Relaxed structures: P-3m1 Pr2O2S(0001) on P-3m1 ZrS2(0001)

7 cells of Pr2O2S(0001) on 9 of ZrS2(0001), with [1-540] along [11-20]; the film is strained by +4.3% and +4.3% in the plane and −3.9% along its normal. The learned potential PET-MAD placed the film on the substrate, for up to three pairs of terminations. DFT then relaxed up to 6 Å on each side of the interface, with the rest of the substrate held and the rest of the film rigid, and the same atoms of each slab alone.

The interface (42 O, 42 Pr, 93 S and 36 Zr atoms), relaxed in r2SCAN+rVV10:
213
Lattice="11.0336 0 0 -5.5168 9.5554 0 0 0 56" pbc="T T F"
S 1.838 1.054 7.364
S 5.516 1.054 7.364
S 9.194 1.054 7.364
S -0.001 4.239 7.364
S 3.677 4.239 7.364
S 7.355 4.239 7.364
S -1.84 7.425 7.364
S 1.838 7.425 7.364
S 5.516 7.425 7.364
Zr 1.835 3.173 8.803
Zr 5.513 3.173 8.803
Zr 9.191 3.173 8.803
Zr -0.004 6.358 8.803
Zr 3.674 6.358 8.803
Zr 7.352 6.358 8.803
Zr -1.843 9.543 8.803
Zr 1.835 9.543 8.803
Zr 5.513 9.543 8.803
S 0 2.119 10.236
S 3.678 2.119 10.236
S 7.356 2.119 10.236
S -1.839 5.305 10.236
S 1.839 5.305 10.236
S 5.517 5.305 10.236
S -3.678 8.49 10.236
S 0 8.49 10.236
S 3.678 8.49 10.236
S 1.839 1.062 13.158
S 5.517 1.062 13.158
S 9.195 1.062 13.158
S 0 4.247 13.158
S 3.678 4.247 13.158
S 7.356 4.247 13.158
S -1.839 7.432 13.158
S 1.839 7.432 13.158
S 5.517 7.432 13.158
Zr 0 0 14.599
Zr 3.678 0 14.599
Zr 7.356 0 14.599
Zr -1.839 3.185 14.599
Zr 1.839 3.185 14.599
Zr 5.517 3.185 14.599
Zr -3.678 6.37 14.599
Zr 0 6.37 14.599
Zr 3.678 6.37 14.599
S 0 2.123 16.04
S 3.678 2.123 16.04
S 7.356 2.123 16.04
S -1.839 5.309 16.04
S 1.839 5.309 16.04
S 5.517 5.309 16.04
S -3.678 8.494 16.04
S 0 8.494 16.04
S 3.678 8.494 16.04
S 1.839 1.062 19.015
S 5.517 1.062 19.015
S 9.195 1.062 19.015
S 0 4.247 19.015
S 3.678 4.247 19.015
S 7.356 4.247 19.015
S -1.839 7.432 19.015
S 1.839 7.432 19.015
S 5.517 7.432 19.015
Zr 0 0 20.456
Zr 3.678 0 20.456
Zr 7.356 0 20.456
Zr -1.839 3.185 20.456
Zr 1.839 3.185 20.456
Zr 5.517 3.185 20.456
Zr -3.678 6.37 20.456
Zr 0 6.37 20.456
Zr 3.678 6.37 20.456
S 0 2.123 21.896
S 3.678 2.123 21.896
S 7.356 2.123 21.896
S -1.839 5.309 21.896
S 1.839 5.309 21.896
S 5.517 5.309 21.896
S -3.678 8.494 21.896
S 0 8.494 21.896
S 3.678 8.494 21.896
S 3.676 4.246 24.84
S 1.805 1.044 24.875
S 5.521 1.043 24.874
S 9.193 1.065 24.923
S 7.386 4.227 24.877
S -0.027 4.251 24.876
S -1.84 7.434 24.865
S 5.531 7.45 24.873
S 1.838 7.471 24.873
Zr 3.665 0.014 26.292
Zr 7.351 0.008 26.349
Zr 1.842 3.194 26.287
Zr 5.504 3.19 26.291
Zr 0.014 6.373 26.289
Zr 3.678 6.362 26.288
Zr 7.346 6.356 26.29
Zr -1.836 3.186 26.358
Zr 5.508 9.551 26.353
S 3.662 2.128 27.735
S 1.845 5.318 27.731
S 5.516 5.301 27.733
S 0.02 2.144 27.785
S 7.322 2.131 27.786
S -1.83 5.335 27.78
S -3.667 8.474 27.779
S -0.026 8.494 27.778
S 3.681 8.466 27.782
O 0.569 0.609 30.461
O 4.536 1.95 30.456
O 8.442 3.322 30.46
O 1.332 4.677 30.453
O 5.295 6.086 30.453
O -1.799 7.423 30.476
O 2.151 8.782 30.46
Pr 9.239 1.054 30.929
Pr 2.126 2.406 30.941
Pr 6.102 3.766 30.941
Pr -1.032 5.154 30.932
Pr 2.931 6.534 30.943
Pr -4.145 7.891 30.933
Pr -0.219 9.223 30.932
S 2.934 0.148 32.807
S 6.876 1.509 32.806
S -0.219 2.87 32.805
S 3.72 4.238 32.798
S 7.655 5.601 32.807
S 0.571 6.963 32.806
S 4.506 8.333 32.805
Pr 0.568 0.596 34.654
Pr 4.507 1.964 34.653
Pr 8.45 3.329 34.654
Pr 1.358 4.694 34.653
Pr 5.296 6.056 34.653
Pr -1.797 7.423 34.653
Pr 2.142 8.788 34.654
O 9.237 1.052 35.246
O 2.144 2.417 35.246
O 6.084 3.782 35.246
O -1.009 5.147 35.246
O 2.932 6.512 35.246
O -4.161 7.877 35.246
O -0.221 9.242 35.246
O 0.566 0.599 36.98
O 4.507 1.964 36.98
O 8.447 3.329 36.98
O 1.354 4.695 36.98
O 5.295 6.06 36.98
O -1.798 7.425 36.98
O 2.143 8.79 36.98
Pr 9.238 1.053 37.564
Pr 2.145 2.418 37.564
Pr 6.085 3.783 37.564
Pr -1.008 5.148 37.564
Pr 2.933 6.513 37.564
Pr -4.16 7.878 37.564
Pr -0.219 9.244 37.564
S 2.932 0.142 39.412
S 6.873 1.507 39.412
S -0.22 2.872 39.412
S 3.72 4.237 39.412
S 7.661 5.602 39.412
S 0.568 6.967 39.412
S 4.508 8.332 39.412
Pr 0.568 0.597 41.261
Pr 4.508 1.962 41.261
Pr 8.449 3.327 41.261
Pr 1.356 4.692 41.261
Pr 5.296 6.058 41.261
Pr -1.797 7.423 41.261
Pr 2.144 8.788 41.261
O 9.237 1.052 41.846
O 2.144 2.417 41.846
O 6.084 3.782 41.846
O -1.009 5.147 41.846
O 2.932 6.512 41.846
O -4.161 7.877 41.846
O -0.221 9.242 41.846
O 0.566 0.599 43.58
O 4.507 1.964 43.58
O 8.447 3.329 43.58
O 1.354 4.695 43.58
O 5.295 6.06 43.58
O -1.798 7.425 43.58
O 2.143 8.79 43.58
Pr 9.23 1.049 44.192
Pr 2.137 2.414 44.192
Pr 6.077 3.779 44.192
Pr -1.016 5.144 44.192
Pr 2.925 6.509 44.192
Pr -4.168 7.874 44.192
Pr -0.228 9.239 44.192
S 2.926 0.141 46.107
S 6.867 1.506 46.107
S -0.226 2.872 46.107
S 3.714 4.237 46.107
S 7.655 5.602 46.107
S 0.562 6.967 46.107
S 4.502 8.332 46.107
Pr 0.561 0.593 48.027
Pr 4.502 1.958 48.027
Pr 8.442 3.323 48.027
Pr 1.349 4.688 48.027
Pr 5.29 6.053 48.027
Pr -1.803 7.418 48.027
Pr 2.137 8.783 48.027
O 9.231 1.047 48.553
O 2.138 2.412 48.553
O 6.079 3.777 48.553
O -1.014 5.143 48.553
O 2.926 6.508 48.553
O -4.167 7.873 48.553
O -0.226 9.238 48.553

The strained slab of P-3m1 Pr2O2S(0001) alone (42 O, 42 Pr and 21 S atoms), relaxed in r2SCAN+rVV10:
105
Lattice="11.0336 0 0 -5.5168 9.5554 0 0 0 32" pbc="T T F"
O 0.562 0.596 6.979
O 4.502 1.961 6.979
O 8.443 3.326 6.979
O 1.35 4.691 6.979
O 5.29 6.056 6.979
O -1.803 7.421 6.979
O 2.138 8.786 6.979
Pr 9.231 1.051 7.509
Pr 2.138 2.416 7.509
Pr 6.079 3.781 7.509
Pr -1.014 5.146 7.509
Pr 2.926 6.511 7.509
Pr -4.167 7.876 7.509
Pr -0.226 9.242 7.509
S 2.926 0.14 9.382
S 6.867 1.505 9.382
S -0.226 2.87 9.382
S 3.714 4.235 9.382
S 7.655 5.601 9.382
S 0.562 6.965 9.382
S 4.502 8.331 9.382
Pr 0.561 0.595 11.238
Pr 4.502 1.96 11.238
Pr 8.443 3.325 11.238
Pr 1.349 4.691 11.238
Pr 5.29 6.056 11.238
Pr -1.803 7.421 11.238
Pr 2.138 8.786 11.238
O 9.231 1.05 11.831
O 2.138 2.415 11.831
O 6.079 3.78 11.831
O -1.014 5.145 11.831
O 2.926 6.51 11.831
O -4.167 7.875 11.831
O -0.226 9.24 11.831
O 0.56 0.597 13.565
O 4.501 1.962 13.565
O 8.442 3.327 13.565
O 1.348 4.692 13.565
O 5.289 6.058 13.565
O -1.804 7.423 13.565
O 2.137 8.788 13.565
Pr 9.232 1.051 14.149
Pr 2.139 2.416 14.149
Pr 6.08 3.781 14.149
Pr -1.013 5.146 14.149
Pr 2.927 6.511 14.149
Pr -4.166 7.876 14.149
Pr -0.225 9.241 14.149
S 2.926 0.14 15.998
S 6.867 1.505 15.998
S -0.226 2.87 15.998
S 3.714 4.235 15.998
S 7.655 5.6 15.998
S 0.562 6.965 15.998
S 4.502 8.33 15.998
Pr 0.562 0.595 17.846
Pr 4.502 1.96 17.846
Pr 8.443 3.325 17.846
Pr 1.35 4.69 17.846
Pr 5.291 6.055 17.846
Pr -1.802 7.42 17.846
Pr 2.138 8.785 17.846
O 9.231 1.05 18.431
O 2.138 2.415 18.431
O 6.079 3.78 18.431
O -1.014 5.145 18.431
O 2.926 6.51 18.431
O -4.167 7.875 18.431
O -0.226 9.24 18.431
O 0.56 0.597 20.165
O 4.501 1.962 20.165
O 8.442 3.327 20.165
O 1.348 4.692 20.165
O 5.289 6.058 20.165
O -1.804 7.423 20.165
O 2.137 8.788 20.165
Pr 9.224 1.047 20.777
Pr 2.131 2.412 20.777
Pr 6.071 3.777 20.777
Pr -1.022 5.142 20.777
Pr 2.919 6.507 20.777
Pr -4.174 7.872 20.777
Pr -0.234 9.237 20.777
S 2.92 0.139 22.692
S 6.861 1.504 22.692
S -0.232 2.869 22.692
S 3.709 4.234 22.692
S 7.649 5.599 22.692
S 0.556 6.964 22.692
S 4.497 8.329 22.692
Pr 0.555 0.591 24.613
Pr 4.496 1.956 24.613
Pr 8.437 3.321 24.613
Pr 1.343 4.686 24.613
Pr 5.284 6.051 24.613
Pr -1.809 7.416 24.613
Pr 2.132 8.781 24.613
O 9.225 1.045 25.138
O 2.132 2.41 25.138
O 6.073 3.775 25.138
O -1.02 5.14 25.138
O 2.921 6.505 25.138
O -4.173 7.87 25.138
O -0.232 9.236 25.138
